Relaxed point defects in CaNd3Ru4O12 (Pm)

Each is one defect in a periodic cell, named by the atoms that it adds and removes. Nearby atoms may have rearranged, and its site needn't be the most stable one. Unless it was free, the lattice is the bulk crystal's, which may come from another functional.

One O vacancy (Ca4Nd12O47Ru16, net moment 20 μB), relaxed in r2SCAN:
79
Lattice="-0.0029 0 10.6511 -5.8433 -7.7029 5.3172 -0.0058 -15.4057 21.3022" pbc="T T T"
Ru -0.002 -1.888 2.665
O -1.145 -1.551 4.346
O -2.751 -3.871 4.848
Nd -0.435 -3.87 5.448
O -1.779 -5.503 6.966
O -1.753 -2.314 7.008
O -4.062 -6.126 8.95
O -1.151 -6.174 9.654
O -1.152 -1.527 9.663
O -2.732 -3.845 10.109
Ca -5.437 -7.703 10.503
Ru -2.932 -9.615 10.632
Ru -2.932 -5.79 10.632
Nd -0.413 -3.8 10.801
O -3.154 -7.703 11.129
O -4.669 -10.049 11.659
O -1.769 -10.008 12.307
O -1.769 -5.398 12.307
O -0.141 -7.703 12.724
Nd -3.345 -11.549 13.233
Ru -5.832 -9.59 13.306
Nd -2.483 -7.703 13.378
O -5.686 -11.541 13.848
O -4.07 -9.231 14.301
O -4.07 -6.174 14.301
O -1.18 -9.2 14.954
O -1.18 -6.206 14.954
O -2.753 -11.535 15.499
Ca -5.465 -7.703 15.836
Ru -2.937 -13.489 15.99
Ru -2.92 -9.376 15.978
Ru -2.92 -6.03 15.978
Nd -0.438 -11.536 16.099
O -4.684 -13.042 17.003
O -4.638 -9.899 16.981
O -1.781 -9.903 17.618
O -1.756 -13.092 17.659
O -0.183 -7.703 18.091
Nd -3.342 -11.516 18.479
Ru -5.837 -17.298 18.637
Ru -5.837 -13.513 18.637
Ru -0.007 -9.6 18.662
Nd -2.502 -7.703 18.744
Ru -0.007 -5.806 18.662
O -5.675 -11.547 19.148
O -4.069 -13.838 19.617
O -4.065 -9.28 19.601
O -1.155 -13.879 20.315
O -1.154 -9.232 20.306
O -2.735 -11.561 20.76
Ca -5.436 -15.406 21.193
Ru -2.95 -17.308 21.297
Ru -2.95 -13.503 21.297
Nd -0.416 -11.606 21.452
O -3.142 -15.406 21.849
O -4.694 -17.72 22.319
O -4.694 -13.092 22.319
O -1.79 -17.695 22.977
O -1.79 -13.117 22.977
O -0.167 -15.406 23.428
Nd -3.348 -19.263 23.884
Ru -0.008 -13.518 23.967
Nd -2.509 -15.406 24.129
O -5.689 -19.271 24.499
O -4.071 -16.987 24.958
O -4.071 -13.825 24.958
O -1.151 -13.855 25.648
Ca -5.428 -15.406 26.475
Ru -2.94 -17.323 26.641
O -3.115 -15.406 27.134
O -4.64 -20.913 27.632
O -4.687 -17.77 27.654
O -0.187 -15.406 28.716
Nd -3.344 -19.295 29.13
Nd -2.507 -15.406 29.43
O -5.678 -19.264 29.8
O -4.072 -16.973 30.269
O -4.675 -20.762 32.961
Ru -5.837 -21.222 34.608
